Relaxed crystal structures

GdPdBi (F-43m), relaxed in r2SCAN:
{"group": "F-43m", "cell": {"a": 6.729}, "sites": [["Gd", "4a", 0, 0, 0], ["Pd", "4c", 0.25, 0.25, 0.25], ["Bi", "4b", 0.5, 0.5, 0.5]]}

MgPd2Al (Fm-3m), no spin, relaxed in r2SCAN:
{"group": "Fm-3m", "cell": {"a": 6.189}, "sites": [["Al", "4a", 0, 0, 0], ["Mg", "4b", 0.5, 0.5, 0.5], ["Pd", "8c", 0.25, 0.25, 0.25]]}

Pd3Cu4Be8 (I4/mmm), relaxed in r2SCAN:
{"group": "I4/mmm", "cell": {"a": 2.764, "c": 39.927}, "sites": [["Pd", "2a", 0, 0, 0], ["Cu", "4e", 0, 0, 0.0683], ["Cu", "4e", 0, 0, 0.1329], ["Pd", "4e", 0, 0, 0.2014], ["Be", "4e", 0, 0, 0.464], ["Be", "4e", 0, 0, 0.3996], ["Be", "4e", 0, 0, 0.3351], ["Be", "4e", 0, 0, 0.2647]]}

FePd2Cu2Be5 (P4/mmm), relaxed in r2SCAN:
{"group": "P4/mmm", "cell": {"a": 2.708, "c": 14.018}, "sites": [["Fe", "1a", 0, 0, 0], ["Cu", "2g", 0, 0, 0.1951], ["Pd", "2g", 0, 0, 0.3951], ["Be", "2h", 0.5, 0.5, 0.1028], ["Be", "2h", 0.5, 0.5, 0.2899], ["Be", "1d", 0.5, 0.5, 0.5]]}

MgPd4Be3 (P4/mmm), relaxed in r2SCAN:
{"group": "P4/mmm", "cell": {"a": 2.804, "c": 12.465}, "sites": [["Mg", "1a", 0, 0, 0], ["Be", "2g", 0, 0, 0.2669], ["Be", "1b", 0, 0, 0.5], ["Pd", "2h", 0.5, 0.5, 0.1588], ["Pd", "2h", 0.5, 0.5, 0.3865]]}

PdBe2 (I4/mmm), no spin, relaxed in r2SCAN:
{"group": "I4/mmm", "cell": {"a": 2.813, "c": 7.792}, "sites": [["Pd", "2a", 0, 0, 0], ["Be", "4e", 0, 0, 0.3252]]}

LiPd5Be3Ga (P4/mmm), relaxed in r2SCAN:
{"group": "P4/mmm", "cell": {"a": 3.942, "c": 15.623}, "sites": [["Be", "1a", 0, 0, 0], ["Be", "1c", 0.5, 0.5, 0], ["Pd", "4i", 0, 0.5, 0.0911], ["Li", "2g", 0, 0, 0.2039], ["Ga", "2h", 0.5, 0.5, 0.2039], ["Pd", "4i", 0, 0.5, 0.3176], ["Be", "2g", 0, 0, 0.4056], ["Be", "2h", 0.5, 0.5, 0.4074], ["Pd", "2e", 0, 0.5, 0.5]]}

PdCuBe2 (P4/mmm), no spin, relaxed in r2SCAN:
{"group": "P4/mmm", "cell": {"a": 2.767, "c": 5.438}, "sites": [["Pd", "1a", 0, 0, 0], ["Cu", "1b", 0, 0, 0.5], ["Be", "2h", 0.5, 0.5, 0.2646]]}
